Relaxed structures: Pnma NiSi(111) on P-3m1 Sm2O2S(01-11)

3 cells of NiSi(111) on 4 of Sm2O2S(01-11), with [10-1] along [1-213]; the film is strained by +5.0% and −2.1% in the plane and −0.7% along its normal. The learned potential PET-MAD placed the film on the substrate, for up to three pairs of terminations. DFT then relaxed up to 6 Å on each side of the interface, with the rest of the substrate held and the rest of the film rigid, and the same atoms of each slab alone.

The interface (60 Ni, 48 O, 24 S, 60 Si and 48 Sm atoms), relaxed in r2SCAN+rVV10:
240
Lattice="-1.946 7.5179 0 -13.6217 -7.5179 0 0 0 43.2" pbc="T T F"
O -13.622 -4.251 7.151
O -9.73 -4.251 7.151
O -7.784 3.267 7.151
O -3.892 3.267 7.151
Sm -11.677 -5.221 7.692
S -11.674 -0.077 7.692
S -7.782 -0.077 7.692
S -3.89 -0.077 7.692
Sm -9.731 2.297 7.692
Sm -5.839 2.297 7.692
Sm -1.947 2.297 7.692
S -1.944 7.441 7.692
Sm -13.623 -2.235 8.083
Sm -9.731 -2.235 8.083
Sm -5.839 -2.235 8.083
Sm -3.893 5.283 8.083
O -11.676 -3.199 8.758
O -7.784 -3.199 8.758
O -5.838 4.319 8.758
O -1.946 4.319 8.758
O -11.674 -5.789 9.85
O -9.728 1.729 9.85
O -5.836 1.729 9.85
O -1.944 1.729 9.85
Sm -13.622 -6.808 10.499
Sm -11.676 0.71 10.499
Sm -7.784 0.71 10.499
Sm -3.892 0.71 10.499
S -13.623 -1.508 10.73
S -9.731 -1.508 10.73
S -5.839 -1.508 10.73
S -3.894 6.01 10.73
Sm -11.674 -3.734 10.898
Sm -7.782 -3.734 10.898
Sm -5.836 3.784 10.898
Sm -1.944 3.784 10.898
O -13.62 -4.726 11.553
O -9.728 -4.726 11.553
O -7.782 2.792 11.553
O -3.89 2.792 11.553
O -13.622 -7.267 12.703
O -11.676 0.251 12.703
O -7.784 0.251 12.703
O -3.892 0.251 12.703
Sm -13.622 -0.792 13.437
Sm -9.73 -0.792 13.437
Sm -5.838 -0.792 13.437
Sm -1.946 -0.792 13.437
S -11.676 -2.985 13.594
S -7.784 -2.985 13.594
S -5.838 4.533 13.594
S -1.946 4.533 13.594
Sm -13.622 -5.177 13.751
Sm -9.73 -5.177 13.751
Sm -7.784 2.341 13.751
Sm -3.892 2.341 13.751
O -11.676 -6.22 14.485
O -9.73 1.298 14.485
O -5.838 1.298 14.485
O -1.946 1.298 14.485
O -13.622 -1.26 15.716
O -9.73 -1.26 15.716
O -5.838 -1.26 15.716
O -3.892 6.258 15.716
Sm -11.676 -2.303 16.45
Sm -7.784 -2.303 16.45
Sm -5.838 5.215 16.45
Sm -1.946 5.215 16.45
S -13.622 -4.496 16.607
S -9.73 -4.496 16.607
S -7.784 3.022 16.607
S -3.892 3.022 16.607
Sm -13.622 0.83 16.764
Sm -9.73 0.829 16.764
Sm -5.838 0.829 16.764
Sm -1.946 0.829 16.764
O -11.676 -0.213 17.498
O -7.784 -0.213 17.498
O -3.892 -0.213 17.498
O -1.946 7.305 17.498
O -11.652 -2.768 18.72
O -7.761 -2.774 18.72
O -5.855 4.738 18.717
O -1.964 4.747 18.703
Sm -13.634 -3.808 19.438
Sm -3.907 3.704 19.441
Sm -9.691 -3.792 19.489
Sm -7.777 3.69 19.477
S -11.634 -5.992 19.622
S -5.851 1.507 19.626
S -1.971 1.514 19.611
Sm -7.753 -0.659 19.746
S -9.716 1.499 19.708
Sm -11.684 -0.731 19.785
Sm -3.881 -0.675 19.753
Sm -1.971 6.845 19.756
O -13.674 -1.685 20.42
O -9.676 -1.651 20.463
O -5.836 -1.73 20.499
O -3.881 5.805 20.47
O -13.745 -4.409 21.621
O -4.03 3.241 21.677
O -9.456 -4.282 21.751
O -7.722 3.284 21.801
O -11.669 -2.973 22.182
Sm -11.699 -5.177 22.309
S -3.886 -0.022 22.507
Sm -5.791 2.144 22.527
Sm -2.014 2.194 22.472
Sm -9.615 2.25 22.601
Sm -13.695 -2.226 22.659
Sm -9.747 -2.145 22.693
Sm -5.71 -2.08 22.725
S -7.737 0.022 22.679
Sm -3.855 5.329 22.741
S -15.529 0.013 22.757
S -11.852 0.166 22.938
O -1.988 4.296 23.148
O -7.658 -3 23.51
O -5.808 4.322 23.667
Ni -15.203 -0.445 25.123
Si -12.878 -0.191 25.058
Si -7.526 -3.054 25.192
Si -3.677 1.995 25.157
Si -7.837 0.513 25.251
Si -6.087 3.935 25.295
Si -13.82 -5.776 25.447
Si -11.683 -4.361 25.393
Ni -9.766 -3.189 25.627
Si -9.931 -0.886 25.552
Ni -5.902 1.681 25.552
Ni -2.197 0.309 25.746
Ni -8.163 2.714 25.705
Si -14.313 -2.631 25.818
Ni -12.039 -2.156 25.779
Si -4.525 -0.262 25.763
Si -3.344 5.648 25.758
Si -10.482 2.297 25.85
Ni -5.633 -2.256 26.341
Ni -1.8 2.888 26.525
Ni -11.941 -6.309 26.727
Ni -8.011 -1.394 26.734
Ni -11.445 0.36 26.677
Ni -4.194 3.696 26.699
Si -15.065 -0.801 27.455
Si -5.26 1.586 27.643
Ni -11.448 -3.776 27.726
Si -9.166 -3.416 27.704
Ni -7.525 1.221 27.726
Si -5.735 4.943 27.844
Si -13.49 -5.049 27.898
Si -2.1 1.03 27.895
Si -7.928 3.495 27.877
Ni -3.715 6.301 27.887
Si -11.809 -1.526 27.971
Si -9.503 -0.132 27.955
Ni -13.847 -2.773 28.087
Ni -4.102 -0.342 28.142
Ni -9.922 2.139 28.093
Si -6.355 -0.78 28.183
Si -2.509 4.335 28.225
Si -12.245 1.783 28.28
Ni -7.506 -2.73 29.04
Ni -13.369 -0.227 28.997
Ni -3.616 2.307 29.008
Ni -0.232 0.586 29.244
Ni -9.973 -1.966 29.331
Ni -6.065 3.09 29.254
Si -11.149 -4.008 29.988
Si -7.252 1.012 29.967
Si -3.365 6.003 30.059
Ni -13.396 -4.349 30.195
Ni -3.667 -1.843 30.195
Ni -9.505 0.663 30.195
Si -13.818 -2.087 30.323
Si -4.088 0.42 30.323
Si -9.926 2.925 30.323
Si -11.51 -0.73 30.412
Si -1.78 1.776 30.412
Si -7.618 4.282 30.412
Ni -6.098 -0.974 30.542
Ni -11.936 1.532 30.542
Ni -2.206 4.038 30.542
Si -12.239 -6.364 30.755
Si -8.348 -1.352 30.755
Si -4.456 3.66 30.755
Ni -9.535 -3.37 31.434
Ni -5.643 1.642 31.434
Ni -1.751 6.654 31.434
Ni -11.987 -2.584 31.718
Ni -2.257 -0.078 31.718
Ni -8.095 2.428 31.718
Si -13.124 -4.602 32.462
Si -9.232 0.41 32.462
Si -5.34 5.422 32.462
Ni -5.665 -2.467 32.66
Ni -11.503 0.039 32.66
Ni -1.773 2.545 32.66
Si -9.934 -5.221 32.809
Si -7.682 -3.786 32.795
Si -13.52 -1.28 32.795
Si -6.042 -0.209 32.809
Si -3.79 1.226 32.795
Si -2.15 4.803 32.809
Ni -11.969 -6.564 33.005
Ni -8.078 -1.552 33.005
Ni -4.186 3.46 33.005
Si -10.345 -1.964 33.136
Si -0.615 0.542 33.136
Si -6.453 3.048 33.136
Ni -11.468 -4.013 33.95
Ni -7.576 0.999 33.95
Ni -3.684 6.011 33.95
Ni -13.857 -3.103 34.065
Ni -4.127 -0.597 34.065
Ni -9.965 1.908 34.065
Si -5.289 -2.762 34.919
Si -11.127 -0.256 34.919
Si -1.397 2.25 34.919
Ni -7.552 -3.154 35.008
Ni -13.39 -0.648 35.008
Ni -3.66 1.858 35.008
Si -11.756 -5.938 35.323
Si -9.543 -4.39 35.307
Ni -9.868 -2.145 35.301
Si -7.864 -0.926 35.323
Ni -0.139 0.361 35.301
Si -5.651 0.622 35.307
Ni -5.976 2.867 35.301
Si -3.972 4.086 35.323
Si -1.759 5.634 35.307
Si -12.167 -2.496 35.632
Si -2.437 0.01 35.632
Si -8.275 2.516 35.632
Ni -13.216 -4.466 35.984
Ni -9.324 0.546 35.984
Ni -5.432 5.557 35.984
Ni -5.968 -1.269 36.381
Ni -11.806 1.236 36.381
Ni -2.076 3.742 36.381

The strained slab of Pnma NiSi(111) alone (60 Ni and 60 Si atoms), relaxed in r2SCAN+rVV10:
120
Lattice="-1.946 7.5179 0 -13.6217 -7.5179 0 0 0 25.6" pbc="T T F"
Si -13.772 -5.898 7.349
Si -7.518 -2.941 7.284
Si -9.88 -0.886 7.349
Si -13.356 -0.435 7.284
Si -3.626 2.071 7.283
Si -5.988 4.126 7.349
Si -11.719 -4.389 7.433
Ni -9.744 -3.165 7.437
Si -7.827 0.623 7.433
Ni -5.853 1.847 7.437
Si -3.935 5.635 7.433
Ni -1.961 6.859 7.437
Si -14.356 -2.673 7.682
Ni -12.04 -2.168 7.727
Si -4.626 -0.166 7.682
Ni -2.31 0.339 7.726
Si -10.464 2.34 7.682
Ni -8.148 2.845 7.727
Ni -5.631 -2.143 8.428
Ni -11.47 0.363 8.428
Ni -1.74 2.869 8.428
Ni -11.935 -6.319 8.833
Ni -8.043 -1.306 8.833
Ni -4.151 3.705 8.834
Si -9.168 -3.367 9.56
Si -15.006 -0.861 9.56
Si -5.275 1.645 9.56
Ni -11.438 -3.725 9.734
Ni -7.546 1.287 9.734
Ni -3.654 6.298 9.734
Si -13.493 -5.047 9.85
Si -9.601 -0.035 9.85
Si -5.708 4.977 9.85
Si -11.801 -1.453 9.868
Si -2.071 1.052 9.867
Si -7.909 3.558 9.868
Ni -13.8 -2.786 10.024
Ni -4.071 -0.281 10.024
Ni -9.908 2.226 10.024
Si -6.337 -0.694 10.191
Si -12.174 1.812 10.191
Si -2.445 4.318 10.19
Ni -7.504 -2.706 10.998
Ni -13.342 -0.201 10.998
Ni -3.612 2.305 10.999
Ni -9.95 -1.911 11.22
Ni -0.221 0.595 11.22
Ni -6.059 3.101 11.22
Si -11.136 -3.982 11.956
Si -7.244 1.03 11.955
Si -3.352 6.042 11.955
Ni -13.382 -4.319 12.145
Ni -3.653 -1.813 12.145
Ni -9.491 0.692 12.145
Si -13.804 -2.057 12.273
Si -4.074 0.449 12.273
Si -9.912 2.955 12.273
Si -11.496 -0.7 12.362
Si -1.766 1.806 12.362
Si -7.604 4.312 12.362
Ni -6.084 -0.945 12.492
Ni -11.922 1.561 12.492
Ni -2.192 4.067 12.492
Si -12.225 -6.335 12.706
Si -8.334 -1.323 12.706
Si -4.442 3.689 12.706
Ni -9.521 -3.34 13.384
Ni -5.629 1.672 13.384
Ni -1.737 6.684 13.384
Ni -11.973 -2.555 13.668
Ni -2.243 -0.049 13.668
Ni -8.081 2.457 13.668
Si -13.11 -4.572 14.412
Si -9.218 0.439 14.412
Si -5.326 5.451 14.412
Ni -5.651 -2.438 14.61
Ni -11.489 0.068 14.61
Ni -1.759 2.575 14.61
Si -7.668 -3.756 14.745
Si -13.505 -1.25 14.745
Si -3.776 1.256 14.745
Si -9.92 -5.191 14.76
Si -6.028 -0.179 14.76
Si -2.136 4.833 14.76
Ni -11.955 -6.534 14.956
Ni -8.063 -1.522 14.956
Ni -4.172 3.49 14.956
Si -10.331 -1.934 15.086
Si -0.601 0.572 15.086
Si -6.439 3.078 15.086
Ni -11.454 -3.983 15.9
Ni -7.562 1.028 15.9
Ni -3.67 6.04 15.9
Ni -13.843 -3.074 16.015
Ni -4.113 -0.568 16.015
Ni -9.951 1.938 16.015
Si -5.275 -2.732 16.869
Si -11.113 -0.226 16.869
Si -1.383 2.28 16.869
Ni -7.538 -3.125 16.958
Ni -13.376 -0.619 16.958
Ni -3.646 1.887 16.958
Si -11.742 -5.908 17.273
Si -9.529 -4.361 17.258
Ni -9.854 -2.115 17.251
Si -7.85 -0.896 17.273
Ni -0.124 0.391 17.251
Si -5.637 0.651 17.258
Ni -5.962 2.897 17.251
Si -3.958 4.116 17.273
Si -1.745 5.663 17.258
Si -12.153 -2.467 17.582
Si -2.423 0.039 17.582
Si -8.261 2.545 17.582
Ni -13.202 -4.437 17.934
Ni -9.31 0.575 17.934
Ni -5.418 5.587 17.934
Ni -5.954 -1.24 18.332
Ni -11.792 1.266 18.332
Ni -2.062 3.772 18.332
